Relaxed crystal structures

Li4Cd5V8O27 (P3), relaxed in r2SCAN:
{"group": "P3", "cell": {"a": 5.191, "c": 20.481}, "sites": [["Cd", "1a", 0, 0, 0.0773], ["Cd", "1b", "1/3", "2/3", 0.0535], ["Cd", "1c", "2/3", "1/3", 0.1582], ["Cd", "1a", 0, 0, 0.2613], ["Cd", "1a", 0, 0, 0.906], ["Li", "1b", "1/3", "2/3", 0.3894], ["Li", "1c", "2/3", "1/3", 0.4975], ["Li", "1a", 0, 0, 0.6029], ["Li", "1b", "1/3", "2/3", 0.7094], ["V", "1b", "1/3", "2/3", 0.2047], ["V", "1c", "2/3", "1/3", 0.3217], ["V", "1a", 0, 0, 0.4291], ["V", "1b", "1/3", "2/3", 0.5356], ["V", "1c", "2/3", "1/3", 0.6429], ["V", "1a", 0, 0, 0.7477], ["V", "1b", "1/3", "2/3", 0.8507], ["V", "1c", "2/3", "1/3", 0.96], ["O", "3d", 0.084, 0.364, 0.1402], ["O", "3d", 0.5811, -0.0017, 0.2491], ["O", "3d", 0.7321, 0.661, 0.3564], ["O", "3d", 0.263, 0.3268, 0.463], ["O", "3d", 0.3978, 0.9935, 0.5697], ["O", "3d", 0.9274, 0.6626, 0.6761], ["O", "3d", 0.0995, 0.331, 0.7843], ["O", "3d", 0.5793, -0.0069, 0.8909], ["O", "3d", 0.7116, 0.6502, -0.0032]]}

Cd5Ti7SnO20 (P1), relaxed in r2SCAN:
{"group": "P1", "cell": {"a": 5.357, "b": 5.509, "c": 14.786, "alpha": 96.95, "beta": 79.41, "gamma": 118.95}, "sites": [["Cd", "1a", 0.335, 0.754, 0.084], ["Cd", "1a", 0.9986, 0.1689, 0.2383], ["Cd", "1a", 0.5961, 0.5555, 0.3869], ["Cd", "1a", 0.2031, 0.9255, 0.5402], ["Cd", "1a", 0.8135, 0.2955, 0.6888], ["Sn", "1a", 0.4397, 0.6391, 0.8426], ["Ti", "1a", 0.0389, 0.098, 0.0096], ["Ti", "1a", 0.6782, 0.4707, 0.1565], ["Ti", "1a", 0.2836, 0.8364, 0.3062], ["Ti", "1a", 0.883, 0.2037, 0.4584], ["Ti", "1a", 0.4899, 0.5763, 0.6085], ["Ti", "1a", 0.107, 0.9394, 0.765], ["Ti", "1a", 0.7012, 0.2693, 0.9165], ["O", "1a", 0.0575, 0.4155, 0.9538], ["O", "1a", 0.4613, 0.3021, 0.027], ["O", "1a", 0.9106, 0.2629, 0.113], ["O", "1a", 0.9407, 0.7858, 0.0795], ["O", "1a", 0.4259, 0.6152, 0.2011], ["O", "1a", 0.8843, 0.6054, 0.2541], ["O", "1a", 0.384, 0.1017, 0.216], ["O", "1a", 0.6358, 1.0009, 0.3494], ["O", "1a", 0.0927, 0.9606, 0.4026], ["O", "1a", 0.1503, 0.4774, 0.3751], ["O", "1a", 0.6463, 0.3643, 0.502], ["O", "1a", 0.0963, 0.3127, 0.5559], ["O", "1a", 0.5821, 0.841, 0.5215], ["O", "1a", 0.8364, 0.7317, 0.6538], ["O", "1a", 0.2915, 0.7112, 0.6969], ["O", "1a", 0.3619, 0.2192, 0.684], ["O", "1a", 0.8338, 1.0694, 0.7998], ["O", "1a", 0.2778, 1.0476, 0.8743], ["O", "1a", 0.8115, 0.5533, 0.8334], ["O", "1a", 0.6601, 0.9167, 0.9647]]}

PbCd5Ti7O20 (P1), relaxed in r2SCAN:
{"group": "P1", "cell": {"a": 5.377, "b": 5.505, "c": 14.843, "alpha": 96.61, "beta": 79.55, "gamma": 118.97}, "sites": [["Cd", "1a", 0.335, 0.754, 0.084], ["Cd", "1a", 0.9996, 0.1666, 0.2416], ["Cd", "1a", 0.5933, 0.5492, 0.3884], ["Cd", "1a", 0.2056, 0.921, 0.5418], ["Cd", "1a", 0.812, 0.285, 0.6887], ["Pb", "1a", 0.4169, 0.6098, 0.8362], ["Ti", "1a", 0.0328, 0.1019, 0.0154], ["Ti", "1a", 0.6773, 0.4725, 0.1597], ["Ti", "1a", 0.2837, 0.8342, 0.3077], ["Ti", "1a", 0.8833, 0.1975, 0.4595], ["Ti", "1a", 0.493, 0.5688, 0.6082], ["Ti", "1a", 0.1029, 0.9286, 0.7673], ["Ti", "1a", 0.7002, 0.2627, 0.9178], ["O", "1a", 0.0519, 0.4174, 0.9592], ["O", "1a", 0.4586, 0.2978, 0.0265], ["O", "1a", 0.9078, 0.2604, 0.1175], ["O", "1a", 0.9398, 0.7841, 0.0833], ["O", "1a", 0.4235, 0.6137, 0.2018], ["O", "1a", 0.8808, 0.6038, 0.2566], ["O", "1a", 0.3827, 0.0998, 0.2179], ["O", "1a", 0.6338, -0.0033, 0.3506], ["O", "1a", 0.0936, 0.957, 0.4039], ["O", "1a", 0.149, 0.4722, 0.3759], ["O", "1a", 0.6459, 0.3575, 0.503], ["O", "1a", 0.0952, 0.3058, 0.5562], ["O", "1a", 0.5823, 0.8338, 0.5208], ["O", "1a", 0.8368, 0.7283, 0.6538], ["O", "1a", 0.2949, 0.7062, 0.6947], ["O", "1a", 0.3657, 0.2174, 0.6852], ["O", "1a", 0.8516, 0.0761, 0.8008], ["O", "1a", 0.292, 0.0514, 0.8708], ["O", "1a", 0.8338, 0.5511, 0.832], ["O", "1a", 0.6698, 0.9229, 0.968]]}

PbCd5Ti7O20 (P1), relaxed in LDA:
{"group": "P1", "cell": {"a": 5.291, "b": 5.424, "c": 14.573, "alpha": 97.2, "beta": 79.56, "gamma": 119.09}, "sites": [["Cd", "1a", 0.335, 0.754, 0.084], ["Cd", "1a", 0.9979, 0.1646, 0.2387], ["Cd", "1a", 0.5967, 0.5548, 0.3878], ["Cd", "1a", 0.2068, 0.9287, 0.5419], ["Cd", "1a", 0.8053, 0.2853, 0.6884], ["Pb", "1a", 0.4131, 0.6144, 0.8359], ["Ti", "1a", 0.043, 0.1063, 0.011], ["Ti", "1a", 0.6787, 0.4757, 0.1576], ["Ti", "1a", 0.2849, 0.8405, 0.3068], ["Ti", "1a", 0.8882, 0.2065, 0.4582], ["Ti", "1a", 0.4939, 0.5782, 0.608], ["Ti", "1a", 0.0967, 0.9334, 0.7669], ["Ti", "1a", 0.7, 0.273, 0.9194], ["O", "1a", 0.0542, 0.4325, 0.961], ["O", "1a", 0.4711, 0.3186, 0.0319], ["O", "1a", 0.9161, 0.2792, 0.1175], ["O", "1a", 0.9482, 0.8042, 0.0838], ["O", "1a", 0.4272, 0.627, 0.2037], ["O", "1a", 0.8885, 0.623, 0.2579], ["O", "1a", 0.3899, 0.1138, 0.2179], ["O", "1a", 0.6432, 1.0137, 0.3514], ["O", "1a", 0.0996, 0.973, 0.4066], ["O", "1a", 0.157, 0.4879, 0.3771], ["O", "1a", 0.6489, 0.3716, 0.5045], ["O", "1a", 0.0996, 0.3214, 0.56], ["O", "1a", 0.5851, 0.8472, 0.5214], ["O", "1a", 0.8467, 0.743, 0.6561], ["O", "1a", 0.3112, 0.7359, 0.6968], ["O", "1a", 0.3673, 0.2386, 0.6892], ["O", "1a", 0.8445, 0.0862, 0.8024], ["O", "1a", 0.2792, 0.0686, 0.879], ["O", "1a", 0.8383, 0.564, 0.8316], ["O", "1a", 0.669, 0.9323, 0.9685]]}

Cd6Ti6TeO20 (P1), relaxed in r2SCAN:
{"group": "P1", "cell": {"a": 5.369, "b": 5.569, "c": 15.224, "alpha": 93.98, "beta": 81.55, "gamma": 119.24}, "sites": [["Cd", "1a", 0.345, 0.77, 0.084], ["Cd", "1a", 0.9542, 0.1808, 0.2617], ["Cd", "1a", 0.5747, 0.5449, 0.4071], ["Cd", "1a", 0.1968, 0.9001, 0.5542], ["Cd", "1a", 0.808, 0.2497, 0.6964], ["Cd", "1a", 0.4291, 0.6114, 0.8469], ["Ti", "1a", 0.0436, 0.1403, 0.0258], ["Te", "1a", 0.6672, 0.5069, 0.1733], ["Ti", "1a", 0.2631, 0.8472, 0.3321], ["Ti", "1a", 0.8693, 0.1873, 0.4761], ["Ti", "1a", 0.4842, 0.5374, 0.6231], ["Ti", "1a", 0.0983, 0.8874, 0.7689], ["Ti", "1a", 0.6934, 0.2283, 0.9081], ["O", "1a", 0.0672, 0.4158, 0.952], ["O", "1a", 0.44, 0.2538, 0.003], ["O", "1a", 0.9939, 0.3226, 0.1257], ["O", "1a", 0.9761, 0.8315, 0.1074], ["O", "1a", 0.4804, 0.7239, 0.2156], ["O", "1a", 0.8692, 0.5875, 0.2743], ["O", "1a", 0.3396, 0.1406, 0.2646], ["O", "1a", 0.6121, -0.0148, 0.3748], ["O", "1a", 0.0548, 0.9247, 0.4258], ["O", "1a", 0.1315, 0.4585, 0.391], ["O", "1a", 0.639, 0.3438, 0.5157], ["O", "1a", 0.0924, 0.2896, 0.5676], ["O", "1a", 0.5687, 0.8175, 0.5431], ["O", "1a", 0.8404, 0.6894, 0.6634], ["O", "1a", 0.2845, 0.6301, 0.7154], ["O", "1a", 0.3604, 0.1621, 0.6861], ["O", "1a", 0.8686, 0.0499, 0.8074], ["O", "1a", 0.3299, -0.0209, 0.8557], ["O", "1a", 0.7867, 0.5159, 0.8333], ["O", "1a", 0.6921, 0.9187, 0.98]]}

Cd6Ti6TeO20 (P1), relaxed in r2SCAN:
{"group": "P1", "cell": {"a": 5.413, "b": 5.54, "c": 14.797, "alpha": 97.27, "beta": 80.18, "gamma": 119.3}, "sites": [["Cd", "1a", 0.35, 0.775, 0.088], ["Cd", "1a", 1.0267, 0.1855, 0.2393], ["Cd", "1a", 0.6345, 0.5824, 0.3906], ["Cd", "1a", 0.2575, 0.9514, 0.5367], ["Cd", "1a", 0.8665, 0.3258, 0.6892], ["Cd", "1a", 0.4781, 0.6964, 0.8407], ["Te", "1a", 0.0514, 0.1222, 0.004], ["Ti", "1a", 0.703, 0.5041, 0.162], ["Ti", "1a", 0.3182, 0.8594, 0.3084], ["Ti", "1a", 0.9313, 0.2338, 0.4601], ["Ti", "1a", 0.5441, 0.5996, 0.6109], ["Ti", "1a", 0.1553, 0.9743, 0.7581], ["Ti", "1a", 0.7353, 0.3389, 0.9116], ["O", "1a", 0.1174, 0.4713, 0.947], ["O", "1a", 0.5555, 0.4032, 0.0238], ["O", "1a", 0.9589, 0.3103, 0.1113], ["O", "1a", 0.9693, 0.8434, 0.1079], ["O", "1a", 0.4423, 0.6254, 0.206], ["O", "1a", 0.9133, 0.6111, 0.2602], ["O", "1a", 0.4209, 0.1203, 0.2188], ["O", "1a", 0.6735, 1.0187, 0.3518], ["O", "1a", 0.1334, 0.9872, 0.4039], ["O", "1a", 0.1918, 0.504, 0.3797], ["O", "1a", 0.6948, 0.3902, 0.5021], ["O", "1a", 0.1493, 0.3459, 0.5569], ["O", "1a", 0.63, 0.8679, 0.5283], ["O", "1a", 0.9053, 0.7582, 0.6524], ["O", "1a", 0.3513, 0.7123, 0.7073], ["O", "1a", 0.4238, 0.2378, 0.6754], ["O", "1a", 0.9318, 0.1352, 0.7991], ["O", "1a", 0.4024, 0.1022, 0.8515], ["O", "1a", 0.8579, 0.6243, 0.8342], ["O", "1a", 0.6635, 0.9761, 0.9726]]}

Cd6Ti6TeO20 (P1), relaxed in r2SCAN:
{"group": "P1", "cell": {"a": 5.307, "b": 5.836, "c": 14.713, "alpha": 93.93, "beta": 80.44, "gamma": 117.73}, "sites": [["Cd", "1a", 0.37, 0.8325, 0.0925], ["Cd", "1a", 0.2676, 0.8368, 0.3111], ["Cd", "1a", 0.6024, 0.5699, 0.3909], ["Cd", "1a", 0.4862, 0.5624, 0.6131], ["Cd", "1a", 0.8255, 0.3116, 0.6886], ["Cd", "1a", 0.7221, 0.3303, 0.9058], ["Te", "1a", 0.0663, 0.1307, 0.0061], ["Ti", "1a", 0.6462, 0.461, 0.1557], ["Ti", "1a", 1.0188, 0.252, 0.2509], ["Ti", "1a", 0.8576, 0.1526, 0.457], ["Ti", "1a", 0.2299, 0.9736, 0.544], ["Ti", "1a", 0.0919, 0.8926, 0.7537], ["Ti", "1a", 0.4747, 0.7443, 0.8469], ["O", "1a", 0.4533, 0.2989, 0.0437], ["O", "1a", 0.8711, 0.2062, 0.1219], ["O", "1a", 0.2739, 0.1169, 0.2162], ["O", "1a", 0.7283, 0.9925, 0.3289], ["O", "1a", 0.0347, 0.8941, 0.4411], ["O", "1a", 0.4902, 0.8316, 0.5107], ["O", "1a", 0.9488, 0.7223, 0.6278], ["O", "1a", 0.2522, 0.6295, 0.7445], ["O", "1a", 0.7095, 0.5791, 0.8091], ["O", "1a", 0.1608, 0.4485, 0.9381], ["O", "1a", 0.6224, 0.9225, 0.9576], ["O", "1a", 0.2908, 0.9865, 0.8521], ["O", "1a", 0.8242, 1.0308, 0.7806], ["O", "1a", 0.3694, 0.1412, 0.6655], ["O", "1a", 1.0562, 0.2361, 0.5575], ["O", "1a", 0.6033, 0.2947, 0.4876], ["O", "1a", 0.1453, 0.4036, 0.3697], ["O", "1a", 0.8234, 0.485, 0.2612], ["O", "1a", 0.3846, 0.5913, 0.1973], ["O", "1a", 0.9237, 0.7271, 0.0901]]}

Cd6Ti6TeO20 (P1), relaxed in r2SCAN:
{"group": "P1", "cell": {"a": 5.315, "b": 5.418, "c": 13.933, "alpha": 91.23, "beta": 100.17, "gamma": 90.33}, "sites": [["Cd", "1a", 0.061, 0.039, 0.1385], ["Cd", "1a", 0.5912, 0.5443, 0.1387], ["Cd", "1a", 0.9518, 0.9605, 0.8518], ["Cd", "1a", 0.428, 0.4602, 0.8543], ["Cd", "1a", 0.2113, 0.9735, 0.4205], ["Cd", "1a", 0.313, 0.5281, 0.5963], ["Te", "1a", 0.7734, 0.4311, 0.4413], ["Ti", "1a", 0.0082, 0.5005, -0.0028], ["Ti", "1a", 0.509, 0.0046, -0.0053], ["Ti", "1a", 0.1562, 0.5083, 0.2782], ["Ti", "1a", 0.6306, 0.0077, 0.2766], ["Ti", "1a", 0.8762, 0.482, 0.7218], ["Ti", "1a", 0.3844, -0.0132, 0.7069], ["O", "1a", 0.7371, 0.2765, 0.0372], ["O", "1a", 0.3038, 0.6833, 0.9785], ["O", "1a", 0.1952, 0.1825, 0.9804], ["O", "1a", 0.8188, 0.7751, 0.0345], ["O", "1a", 0.8164, 0.3356, 0.2675], ["O", "1a", 0.9231, 0.8245, 0.2645], ["O", "1a", 0.4309, 0.7438, 0.3171], ["O", "1a", 0.3478, 0.2285, 0.3158], ["O", "1a", 0.5578, 0.3024, 0.7006], ["O", "1a", 0.6687, 0.7826, 0.7132], ["O", "1a", 0.1778, 0.7063, 0.7446], ["O", "1a", 0.1028, 0.2135, 0.7502], ["O", "1a", 0.1752, 0.4763, 0.1488], ["O", "1a", 0.4824, 0.9768, 0.148], ["O", "1a", 0.858, 0.5087, 0.8671], ["O", "1a", 0.54, 0.0282, 0.8678], ["O", "1a", 0.117, 0.5231, 0.4333], ["O", "1a", 0.8008, 0.0856, 0.4293], ["O", "1a", 0.8825, 0.4534, 0.5804], ["O", "1a", 0.2856, 0.9461, 0.5773]]}
